Relaxed structures: AlAs0.4375P0.5625/AlP on AlP(001)

Each layer is strained to the substrate's lattice, and an alloy is one quasirandom cell.

A superlattice of the two layers (Al48As9P39), relaxed in r2SCAN:
96
Lattice="7.7259 0 0 0 7.7259 0 0 0 33.2862" pbc="T T T"
Al 7.689 0.001 0.704
Al 0.002 3.863 0.743
Al 3.861 3.873 0.729
Al 3.899 7.715 0.689
P 1.938 3.872 2.12
P 5.788 3.871 2.1
As 1.938 7.718 2.119
P 5.787 7.718 2.099
Al 5.758 1.933 3.454
Al 1.971 1.972 3.519
Al 5.792 5.792 3.486
Al 1.933 5.755 3.551
P 3.888 1.937 4.893
As 7.704 1.936 4.908
P 3.886 5.788 4.89
P 7.702 5.788 4.891
Al 3.912 3.866 6.268
Al 7.676 3.913 6.318
Al 3.906 7.723 6.26
Al 7.682 7.675 6.31
As 1.947 3.879 7.705
P 5.778 3.878 7.707
As 1.947 7.709 7.705
P 5.778 7.71 7.706
Al 1.933 1.931 9.143
Al 5.791 1.937 9.058
Al 5.748 5.789 9.104
Al 1.98 5.794 9.19
As 3.889 1.939 10.566
As 7.698 1.941 10.565
P 3.891 5.785 10.563
As 7.701 5.786 10.563
Al 3.876 3.91 12
Al 7.715 3.866 12.047
Al 3.914 7.678 11.964
Al 7.673 7.724 12.012
P 1.948 3.881 13.387
P 5.779 3.879 13.407
As 1.947 7.711 13.388
P 5.777 7.709 13.411
Al 5.742 1.934 14.753
Al 1.984 1.975 14.778
Al 1.934 5.754 14.83
Al 5.792 5.791 14.806
P 3.87 1.94 16.189
As 7.72 1.939 16.168
P 3.869 5.787 16.19
P 7.72 5.786 16.187
Al 3.871 3.866 17.569
Al 7.718 3.898 17.599
Al 0.001 7.69 17.584
Al 3.862 7.724 17.554
P 1.939 3.869 18.943
P 1.939 7.72 18.94
P 5.787 7.72 18.939
P 5.787 3.869 18.958
Al 1.932 1.931 20.306
Al 5.794 1.928 20.31
Al 1.94 5.795 20.318
Al 5.786 5.799 20.322
P 0.001 1.93 21.677
P 3.862 1.93 21.679
P 0.001 5.796 21.679
P 3.862 5.796 21.694
Al 0.001 0.001 23.05
Al 0 3.862 23.048
Al 3.862 0.003 23.055
Al 3.863 3.86 23.053
P 1.93 0.001 24.42
P 5.796 0.001 24.42
P 1.93 3.862 24.42
P 5.796 3.862 24.42
Al 1.931 1.931 25.789
Al 5.795 1.931 25.79
Al 1.931 5.795 25.788
Al 5.795 5.795 25.789
P 0.001 1.93 27.157
P 3.862 1.93 27.158
P 0.001 5.796 27.158
P 3.862 5.796 27.158
Al 0 0.001 28.529
Al 3.863 0 28.531
Al 0.003 3.862 28.523
Al 3.86 3.863 28.525
P 1.93 0.002 29.901
P 5.796 0.002 29.901
P 1.93 3.861 29.898
P 5.796 3.861 29.883
Al 1.931 1.932 31.274
Al 5.794 1.941 31.264
Al 1.926 5.794 31.265
Al 5.801 5.784 31.256
P 3.867 1.941 32.638
P 7.721 1.942 32.64
P 3.868 5.784 32.62
P 7.721 5.784 32.639
